Relaxed crystal structures

Hf6FeAl2 (P-62m), relaxed in r2SCAN:
{"group": "P-62m", "cell": {"a": 7.853, "c": 3.283}, "sites": [["Hf", "3f", 0.3933, 0, 0], ["Hf", "3g", 0.7482, 0, 0.5], ["Fe", "1a", 0, 0, 0], ["Al", "2d", "1/3", "2/3", 0.5]]}

Hf3Re3Si2C (P-62m), relaxed in r2SCAN:
{"group": "P-62m", "cell": {"a": 6.814, "c": 3.266}, "sites": [["Hf", "3f", 0.3931, 0, 0], ["Re", "3g", 0.7615, 0, 0.5], ["C", "1a", 0, 0, 0], ["Si", "2d", "1/3", "2/3", 0.5]]}

HfIrSi (P-62m), relaxed in r2SCAN:
{"group": "P-62m", "cell": {"a": 6.416, "c": 3.947}, "sites": [["Hf", "3f", 0.4264, 0, 0], ["Ir", "3g", 0.7513, 0, 0.5], ["Si", "1a", 0, 0, 0], ["Si", "2d", "1/3", "2/3", 0.5]]}

HfIrBe (P-62m), relaxed in r2SCAN:
{"group": "P-62m", "cell": {"a": 6.637, "c": 3.318}, "sites": [["Hf", "3f", 0.41, 0, 0], ["Ir", "3g", 0.7496, 0, 0.5], ["Be", "1a", 0, 0, 0], ["Be", "2d", "1/3", "2/3", 0.5]]}

HfIrBe (P-62m), relaxed in r2SCAN:
{"group": "P-62m", "cell": {"a": 6.185, "c": 4.089}, "sites": [["Hf", "3f", 0.422, 0, 0], ["Be", "3g", 0.7814, 0, 0.5], ["Ir", "1a", 0, 0, 0], ["Ir", "2d", "1/3", "2/3", 0.5]]}

Hf3Ir3BeSi2 (P-62m), relaxed in r2SCAN:
{"group": "P-62m", "cell": {"a": 6.434, "c": 3.801}, "sites": [["Hf", "3f", 0.4104, 0, 0], ["Ir", "3g", 0.7572, 0, 0.5], ["Be", "1a", 0, 0, 0], ["Si", "2d", "1/3", "2/3", 0.5]]}

HfFeP (P-62m), relaxed in r2SCAN:
{"group": "P-62m", "cell": {"a": 6.449, "c": 3.499}, "sites": [["Hf", "3f", 0.4058, 0, 0], ["Fe", "3g", 0.7496, 0, 0.5], ["P", "1a", 0, 0, 0], ["P", "2d", "1/3", "2/3", 0.5]]}

HfFeP (P-62m), no spin, relaxed in r2SCAN:
{"group": "P-62m", "cell": {"a": 6.172, "c": 3.671}, "sites": [["Hf", "3f", 0.4166, 0, 0], ["Fe", "3g", 0.7608, 0, 0.5], ["P", "1a", 0, 0, 0], ["P", "2d", "1/3", "2/3", 0.5]]}

HfIrBe (Pnma), relaxed in r2SCAN:
{"group": "Pnma", "cell": {"a": 6.242, "b": 3.765, "c": 7.39}, "sites": [["Hf", "4c", 0.0258, 0.25, 0.6867], ["Ir", "4c", 0.1749, 0.25, 0.0641], ["Be", "4c", 0.7929, 0.25, 0.1147]]}

HfIrBe (P63/mmc), relaxed in r2SCAN:
{"group": "P6_3/mmc", "cell": {"a": 4.083, "c": 6.169}, "sites": [["Hf", "2a", 0, 0, 0], ["Ir", "2c", "1/3", "2/3", 0.25], ["Be", "2d", "1/3", "2/3", 0.75]]}
